Relaxed structures: P4132 Nb3Al2C(100) on Fm-3m ScN(100)

1 cell of Nb3Al2C(100) on 5 of ScN(100), with [001] along [01-3]; the film is strained by +0.5% and +0.5% in the plane and −0.3% along its normal. The learned potential PET-MAD placed the film on the substrate, for up to three pairs of terminations. DFT then relaxed up to 6 Å on each side of the interface, with the rest of the substrate held and the rest of the film rigid, and the same atoms of each slab alone.

The interface (14 Al, 7 C, 50 N, 21 Nb and 50 Sc atoms), relaxed in r2SCAN+rVV10:
142
Lattice="3.1844 6.3688 0 -6.3688 3.1844 0 0 0 48" pbc="T T F"
N -3.184 3.183 7.228
N 0 3.183 7.228
N -3.184 6.367 7.228
N 0 6.367 7.228
N -3.184 9.552 7.228
Sc -1.592 1.591 7.255
Sc -4.777 4.775 7.255
Sc -1.592 4.775 7.255
Sc 1.592 4.775 7.255
Sc -1.592 7.959 7.255
N -1.594 1.591 9.412
Sc -6.366 3.185 9.428
Sc -3.182 3.185 9.428
Sc 0.003 3.185 9.428
N -4.778 4.775 9.412
N -1.594 4.775 9.412
N 1.591 4.775 9.412
Sc -3.182 6.369 9.428
Sc 0.003 6.369 9.428
N -1.594 7.96 9.412
N 0 0 11.647
Sc -1.592 1.592 11.647
N -3.184 3.184 11.647
N 0 3.184 11.647
Sc -4.777 4.777 11.647
Sc -1.592 4.777 11.647
Sc 1.592 4.777 11.647
N -3.184 6.369 11.647
N 0 6.369 11.647
Sc -1.592 7.961 11.647
Sc 0 0 13.899
N -1.592 1.592 13.899
Sc -3.184 3.184 13.899
Sc 0 3.184 13.899
N -4.777 4.777 13.899
N -1.592 4.777 13.899
N 1.592 4.777 13.899
Sc -3.184 6.369 13.899
Sc 0 6.369 13.899
N -1.592 7.961 13.899
N 0 0 16.151
Sc -1.592 1.592 16.151
N -3.184 3.184 16.151
N 0 3.184 16.151
Sc -4.777 4.777 16.151
Sc -1.592 4.777 16.151
Sc 1.592 4.777 16.151
N -3.184 6.369 16.151
N 0 6.369 16.151
Sc -1.592 7.961 16.151
Sc 0 0 18.402
N -1.592 1.592 18.402
Sc -3.184 3.184 18.402
Sc 0 3.184 18.402
N -4.777 4.777 18.402
N -1.592 4.777 18.402
N 1.592 4.777 18.402
Sc -3.184 6.369 18.402
Sc 0 6.369 18.402
N -1.592 7.961 18.402
N 0 0 20.654
Sc -1.592 1.592 20.654
N -3.184 3.184 20.654
N 0 3.184 20.654
Sc -4.777 4.777 20.654
Sc -1.592 4.777 20.654
Sc 1.592 4.777 20.654
N -3.184 6.369 20.654
N 0 6.369 20.654
Sc -1.592 7.961 20.654
N -1.59 1.595 22.887
Sc -3.183 3.182 22.883
Sc 0.005 3.186 22.883
N -4.772 4.78 22.895
N -1.589 4.772 22.899
N 1.595 4.783 22.902
Sc -3.183 6.37 22.884
Sc 0.001 6.37 22.885
N -1.587 7.961 22.897
Sc -3.182 9.551 22.887
Sc -1.592 1.593 25.11
N -6.346 3.18 25.141
N 0.013 3.191 25.146
Sc -4.768 4.761 25.11
Sc -1.581 4.776 25.114
Sc 1.594 4.793 25.127
N -3.175 6.374 25.12
N 0.001 6.366 25.149
Sc -1.599 7.962 25.127
N -3.193 3.185 25.16
N -1.574 1.585 27.259
Sc -0.01 3.112 27.305
N -4.737 4.841 27.348
Sc -3.23 6.352 27.267
Sc 0.067 6.428 27.343
Sc 0.002 0.072 27.392
Sc -3.214 3.155 27.37
N -1.559 4.726 27.364
N 1.602 4.837 27.404
N -1.598 7.907 27.409
Al 1.44 4.678 29.378
Nb -1.592 4.788 29.409
C -5.441 3.377 29.552
Nb -1.963 7.754 29.567
Nb -4.266 5.067 29.935
Al -2.497 2.441 30.449
C -2.394 6.025 30.897
Nb -0.425 0.402 31.044
Al -0.092 3.299 31.219
Nb -0.168 6.294 31.376
Nb -3.693 7.294 32.018
Al -4.427 2.612 32.237
Nb -2.369 4.636 32.607
C 1.579 5.95 32.666
Al -5.235 5.015 32.978
Nb -1.847 1.739 33.191
Nb 0.323 4.616 33.816
Al -1.388 7.034 33.987
C -1.554 3.573 34.379
Nb 2.968 5.964 34.369
Al -3.767 6.254 34.763
Nb -3.684 3.308 34.95
Nb -0.213 2.281 35.578
Al 0.564 6.952 35.746
Nb -1.539 4.916 36.134
C -5.532 3.596 36.153
Al 1.357 4.56 36.534
Nb -2.077 7.835 36.712
Nb -4.233 4.931 37.346
Al -2.535 2.516 37.533
Nb -0.516 0.442 37.921
C -2.354 5.997 37.897
Al -0.16 3.315 38.311
Nb -0.207 6.265 38.412
Nb -3.678 7.353 39.107
Al -4.457 2.626 39.373
Nb -2.367 4.604 39.5
C 1.645 5.985 39.745
Al -5.229 5.178 40.122
Nb -1.855 1.633 40.187
Nb 0.26 4.715 40.708
Al -1.425 6.861 40.931

The strained slab of P4132 Nb3Al2C(100) alone (14 Al, 7 C and 21 Nb atoms), relaxed in r2SCAN+rVV10:
42
Lattice="3.1844 6.3688 0 -6.3688 3.1844 0 0 0 25.6" pbc="T T F"
Nb -1.439 4.817 7.027
Al 1.412 4.677 7.169
Nb -2.205 7.68 7.289
C -4.81 3.187 7.664
Al -2.677 2.533 7.926
Nb -4.147 5.097 7.872
C -2.304 5.973 8.533
Nb -0.418 0.38 8.618
Al -0.15 3.274 8.856
Nb -0.186 6.279 9.011
Nb -3.64 7.277 9.739
Al -4.422 2.639 9.843
Nb -2.333 4.634 10.271
C 1.631 5.968 10.254
Al -5.227 5.033 10.631
Nb -1.832 1.757 10.815
Nb 0.366 4.666 11.46
Al -1.345 7.061 11.635
C -1.498 3.572 12.025
Nb -3.346 9.181 11.998
Al -3.729 6.267 12.407
Nb -3.647 3.321 12.595
Nb -0.176 2.294 13.222
Al 0.601 6.965 13.39
C -5.495 3.609 13.797
Nb -1.502 4.928 13.778
Al 1.394 4.573 14.179
Nb -2.04 7.848 14.357
Nb -4.196 4.944 14.99
Al -2.498 2.529 15.178
C -2.317 6.01 15.541
Nb -0.479 0.455 15.566
Al -0.123 3.328 15.955
Nb -0.17 6.277 16.057
Nb -3.641 7.366 16.752
Al -4.42 2.639 17.018
Nb -2.329 4.617 17.144
C 1.683 5.998 17.389
Nb -1.818 1.646 17.831
Al -5.191 5.191 17.766
Nb 0.297 4.728 18.353
Al -1.388 6.874 18.576

The interface (14 Al, 7 C, 50 N, 21 Nb and 50 Sc atoms), relaxed in r2SCAN+rVV10:
142
Lattice="3.1844 6.3688 0 -6.3688 3.1844 0 0 0 48" pbc="T T F"
Sc -1.592 1.591 7.304
N -3.184 3.183 7.277
N 0 3.183 7.277
Sc -4.777 4.775 7.304
Sc -1.592 4.775 7.304
Sc 1.592 4.775 7.304
N -3.184 6.367 7.277
N 0 6.367 7.277
Sc -1.592 7.959 7.304
N -3.184 9.552 7.277
N -1.594 1.591 9.461
Sc -6.366 3.185 9.477
Sc -3.182 3.185 9.477
Sc 0.003 3.185 9.477
N -4.778 4.775 9.461
N -1.594 4.775 9.461
N 1.591 4.775 9.461
Sc -3.182 6.369 9.477
Sc 0.003 6.369 9.477
N -1.594 7.96 9.461
N 0 0 11.696
Sc -1.592 1.592 11.696
N -3.184 3.184 11.696
N 0 3.184 11.696
Sc -4.777 4.777 11.696
Sc -1.592 4.777 11.696
Sc 1.592 4.777 11.696
N -3.184 6.369 11.696
N 0 6.369 11.696
Sc -1.592 7.961 11.696
Sc 0 0 13.948
N -1.592 1.592 13.948
Sc -3.184 3.184 13.948
Sc 0 3.184 13.948
N -4.777 4.777 13.948
N -1.592 4.777 13.948
N 1.592 4.777 13.948
Sc -3.184 6.369 13.948
Sc 0 6.369 13.948
N -1.592 7.961 13.948
N 0 0 16.2
Sc -1.592 1.592 16.2
N -3.184 3.184 16.2
N 0 3.184 16.2
Sc -4.777 4.777 16.2
Sc -1.592 4.777 16.2
Sc 1.592 4.777 16.2
N -3.184 6.369 16.2
N 0 6.369 16.2
Sc -1.592 7.961 16.2
Sc 0 0 18.451
N -1.592 1.592 18.451
Sc -3.184 3.184 18.451
Sc 0 3.184 18.451
N -4.777 4.777 18.451
N -1.592 4.777 18.451
N 1.592 4.777 18.451
Sc -3.184 6.369 18.451
Sc 0 6.369 18.451
N -1.592 7.961 18.451
N 0 0 20.703
Sc -1.592 1.592 20.703
N -3.184 3.184 20.703
N 0 3.184 20.703
Sc -4.777 4.777 20.703
Sc -1.592 4.777 20.703
Sc 1.592 4.777 20.703
N -3.184 6.369 20.703
N 0 6.369 20.703
Sc -1.592 7.961 20.703
Sc -0.006 0.002 22.929
N -1.594 1.585 22.948
Sc -3.184 3.184 22.931
Sc -0.003 3.185 22.935
N -4.776 4.776 22.932
N 1.59 4.777 22.947
Sc -3.184 6.364 22.93
Sc 0.004 6.371 22.931
N -1.594 4.775 22.956
N -1.589 7.963 22.96
Sc -4.806 4.772 25.149
Sc -1.599 7.96 25.149
Sc -1.588 1.602 25.182
N -3.187 3.175 25.196
N -0.016 3.179 25.185
Sc -1.582 4.765 25.162
Sc 1.601 4.785 25.161
N -3.154 6.39 25.176
N -0.009 6.368 25.214
N -3.186 9.544 25.224
Sc -3.275 3.278 27.343
N -4.735 4.799 27.275
Sc -3.225 6.374 27.327
N -1.619 1.594 27.421
Sc 0.108 3.171 27.442
N 1.592 4.728 27.373
Sc 0.019 6.309 27.371
N -1.603 4.775 27.486
Sc -3.189 9.54 27.489
N -1.607 7.972 27.629
Nb -1.764 1.88 29.43
Al -1.789 4.923 29.417
C 0.152 2.462 29.794
Nb -1.548 7.813 29.767
Al 0.542 5.787 30.296
Nb -4.303 6.448 30.326
Nb 0.077 0.457 30.968
Al -3.409 3.687 31.053
C -2.928 7.827 31.459
Nb -0.536 3.365 31.663
Al -2.621 1.329 32.038
Nb -1.859 5.973 32.125
Nb 1.678 4.923 32.734
Al -4.616 5.162 32.899
Nb -1.833 8.653 33.293
C -0.49 4.728 33.352
Al -0.629 1.201 33.704
Nb -2.37 3.61 33.899
Nb -0.211 6.525 34.544
Al -3.171 6.435 34.707
C -3.687 2.276 35.09
Nb 0.312 3.613 35.087
Al 2.403 5.636 35.471
Nb -4.741 4.152 35.657
Nb -1.833 1.994 36.252
Al -1.923 4.963 36.474
C 0.321 2.252 36.838
Nb -1.566 7.844 36.865
Al 0.459 5.753 37.249
Nb -4.199 6.544 37.447
Nb 0.003 0.413 38.02
Al -3.406 3.704 38.214
Nb -0.541 3.302 38.536
C -2.97 7.836 38.691
Al 0.542 7.682 39.023
Nb -1.824 5.988 39.191
Nb 1.443 4.962 39.82
Al -4.529 5.179 40.074
Nb -1.818 8.754 40.139
C -0.57 4.601 40.316
Al -0.645 1.144 40.716
Nb -2.185 3.581 40.814

The strained slab of P4132 Nb3Al2C(100) alone (14 Al, 7 C and 21 Nb atoms), relaxed in r2SCAN+rVV10:
42
Lattice="3.1844 6.3688 0 -6.3688 3.1844 0 0 0 25.6" pbc="T T F"
Nb -1.756 2.135 7.055
Al -1.896 5.023 7.141
C 0.157 2.329 7.527
Al 0.609 5.816 7.803
Nb -1.494 7.77 7.776
Nb -4.348 6.315 8.083
Nb 0.063 0.44 8.648
Al -3.412 3.691 8.849
C -2.985 7.814 9.18
Nb -0.567 3.35 9.333
Al -2.6 1.312 9.666
Nb -1.858 5.969 9.863
Nb 1.655 4.9 10.425
Al -4.649 5.151 10.638
C -0.491 4.711 11.047
Nb -1.841 8.641 11.009
Al -0.665 1.179 11.399
Nb -2.372 3.602 11.613
Nb -0.208 6.513 12.265
Al -3.179 6.426 12.417
C -3.695 2.267 12.8
Nb 0.304 3.604 12.797
Al 2.396 5.627 13.181
Nb -4.748 4.143 13.367
Nb -1.841 1.985 13.962
Al -1.931 4.954 14.184
C 0.313 2.243 14.548
Nb -1.574 7.835 14.575
Al 0.451 5.744 14.959
Nb -4.207 6.535 15.157
Nb -0.005 0.404 15.73
Al -3.414 3.695 15.924
Nb -0.548 3.293 16.246
C -2.978 7.827 16.401
Al 0.535 7.673 16.733
Nb -1.831 5.979 16.901
Nb 1.435 4.953 17.53
Al -4.536 5.17 17.784
Nb -1.826 8.745 17.849
C -0.577 4.592 18.026
Al -0.653 1.135 18.426
Nb -2.192 3.572 18.524

The interface (14 Al, 7 C, 50 N, 21 Nb and 50 Sc atoms), relaxed in r2SCAN+rVV10:
142
Lattice="3.1844 6.3688 0 -6.3688 3.1844 0 0 0 48" pbc="T T F"
Sc -1.592 1.591 7.422
N -3.184 3.183 7.394
N 0 3.183 7.394
Sc -4.777 4.775 7.422
Sc -1.592 4.775 7.422
Sc 1.592 4.775 7.422
N -3.184 6.367 7.394
N 0 6.367 7.394
Sc -1.592 7.959 7.422
N -3.184 9.552 7.394
N -1.594 1.591 9.579
Sc -6.366 3.185 9.595
Sc -3.182 3.185 9.595
Sc 0.003 3.185 9.595
N -4.778 4.775 9.579
N -1.594 4.775 9.579
N 1.591 4.775 9.579
Sc -3.182 6.369 9.595
Sc 0.003 6.369 9.595
N -1.594 7.96 9.579
N 0 0 11.814
Sc -1.592 1.592 11.814
N -3.184 3.184 11.814
N 0 3.184 11.814
Sc -4.777 4.777 11.814
Sc -1.592 4.777 11.814
Sc 1.592 4.777 11.814
N -3.184 6.369 11.814
N 0 6.369 11.814
Sc -1.592 7.961 11.814
Sc 0 0 14.066
N -1.592 1.592 14.066
Sc -3.184 3.184 14.066
Sc 0 3.184 14.066
N -4.777 4.777 14.066
N -1.592 4.777 14.066
N 1.592 4.777 14.066
Sc -3.184 6.369 14.066
Sc 0 6.369 14.066
N -1.592 7.961 14.066
N 0 0 16.318
Sc -1.592 1.592 16.318
N -3.184 3.184 16.318
N 0 3.184 16.318
Sc -4.777 4.777 16.318
Sc -1.592 4.777 16.318
Sc 1.592 4.777 16.318
N -3.184 6.369 16.318
N 0 6.369 16.318
Sc -1.592 7.961 16.318
Sc 0 0 18.569
N -1.592 1.592 18.569
Sc -3.184 3.184 18.569
Sc 0 3.184 18.569
N -4.777 4.777 18.569
N -1.592 4.777 18.569
N 1.592 4.777 18.569
Sc -3.184 6.369 18.569
Sc 0 6.369 18.569
N -1.592 7.961 18.569
N 0 0 20.821
Sc -1.592 1.592 20.821
N -3.184 3.184 20.821
N 0 3.184 20.821
Sc -4.777 4.777 20.821
Sc -1.592 4.777 20.821
Sc 1.592 4.777 20.821
N -3.184 6.369 20.821
N 0 6.369 20.821
Sc -1.592 7.961 20.821
Sc -6.363 3.187 23.049
Sc -0.001 6.369 23.041
N -1.591 1.597 23.055
Sc -3.188 3.187 23.05
Sc 0.005 3.183 23.05
N -4.771 4.779 23.07
N -1.595 4.776 23.065
N 1.593 4.773 23.065
Sc -3.183 6.366 23.053
N -1.591 7.966 23.061
Sc -1.582 1.626 25.261
N -6.352 3.179 25.286
N -3.178 3.195 25.345
N 0.005 3.181 25.317
Sc 1.601 4.745 25.269
Sc -4.758 4.774 25.31
Sc -1.618 4.766 25.285
N -3.186 6.371 25.326
N 0 6.372 25.253
Sc -1.591 7.977 25.278
Sc 0.003 6.387 27.306
Sc -3.149 9.511 27.411
N -1.604 1.559 27.464
Sc 0.021 3.192 27.53
N -1.547 4.83 27.524
N -4.757 4.794 27.616
N 1.576 4.758 27.567
Sc -3.226 6.381 27.563
N -1.622 7.999 27.568
Sc -3.178 3.17 27.667
Al -1.116 5.154 29.346
Nb -1.66 0.957 29.469
Al -5.2 4.748 29.658
Nb -1.863 8.132 29.813
Nb 1.526 4.587 30.236
C -3.074 2.25 30.322
Al -2.976 5.674 30.869
Nb -1.154 3.106 31.02
Nb -0.088 6.665 31.643
Al -0.254 0.381 31.722
C 0.257 4.558 32.08
Nb -3.832 3.204 32.154
Al -2.714 7.583 32.556
Nb 1.26 2.691 32.692
Nb -1.651 4.801 33.338
Al -1.55 1.852 33.536
C -3.783 4.558 33.925
Nb 1.254 5.351 33.934
Al -0.758 7.45 34.307
Nb -5.656 3.49 34.469
Nb -3.486 6.396 35.114
Al -0.068 3.129 35.302
Nb -2.954 3.491 35.682
C 2.6 5.338 35.685
Al -0.861 5.513 36.065
Nb -1.635 0.838 36.239
Nb -1.921 8.232 36.852
Al -5.178 4.844 37.068
C -2.944 2.128 37.416
Nb 1.557 4.508 37.45
Al -2.803 5.639 37.839
Nb -1.091 3.245 38.043
Nb -0.085 6.669 38.656
Al -0.296 0.399 38.793
Nb -3.796 3.234 39.081
C 0.214 4.524 39.243
Al -2.615 7.548 39.643
Nb 1.282 2.639 39.906
Nb -1.628 4.706 40.436
Al -1.681 1.861 40.549
C -3.637 4.587 40.687
Nb 1.404 5.352 40.681

The strained slab of P4132 Nb3Al2C(100) alone (14 Al, 7 C and 21 Nb atoms), relaxed in r2SCAN+rVV10:
42
Lattice="3.1844 6.3688 0 -6.3688 3.1844 0 0 0 25.6" pbc="T T F"
Al -0.677 5.513 6.99
Nb 1.465 7.11 7.253
Al -5.351 4.812 7.835
Nb -1.824 8.209 7.751
C -2.998 2.162 8.191
Nb 1.588 4.55 8.438
Al -2.81 5.615 8.581
Nb -1.162 3.161 8.838
Al -0.3 0.374 9.647
Nb -0.059 6.706 9.574
Nb -3.798 3.207 10.012
C 0.185 4.569 10.014
Al -2.691 7.546 10.419
Nb 1.231 2.662 10.58
Nb -1.632 4.813 11.237
Al -1.542 1.886 11.42
C -3.767 4.565 11.79
Nb 1.279 5.351 11.813
Al -0.748 7.469 12.208
Nb -5.633 3.498 12.367
Nb -3.47 6.405 13.005
Al -0.053 3.137 13.192
Nb -2.938 3.499 13.572
C 2.616 5.347 13.575
Al -0.845 5.522 13.955
Nb -1.619 0.847 14.13
Nb -1.906 8.241 14.743
Al -5.163 4.852 14.958
C -2.928 2.136 15.307
Nb 1.572 4.516 15.34
Al -2.788 5.648 15.729
Nb -1.075 3.254 15.934
Nb -0.069 6.678 16.546
Al -0.28 0.408 16.683
Nb -3.78 3.243 16.971
C 0.23 4.533 17.133
Al -2.6 7.557 17.533
Nb 1.297 2.647 17.797
Nb -1.612 4.715 18.326
Al -1.665 1.869 18.439
C -3.622 4.596 18.578
Nb 1.42 5.36 18.572
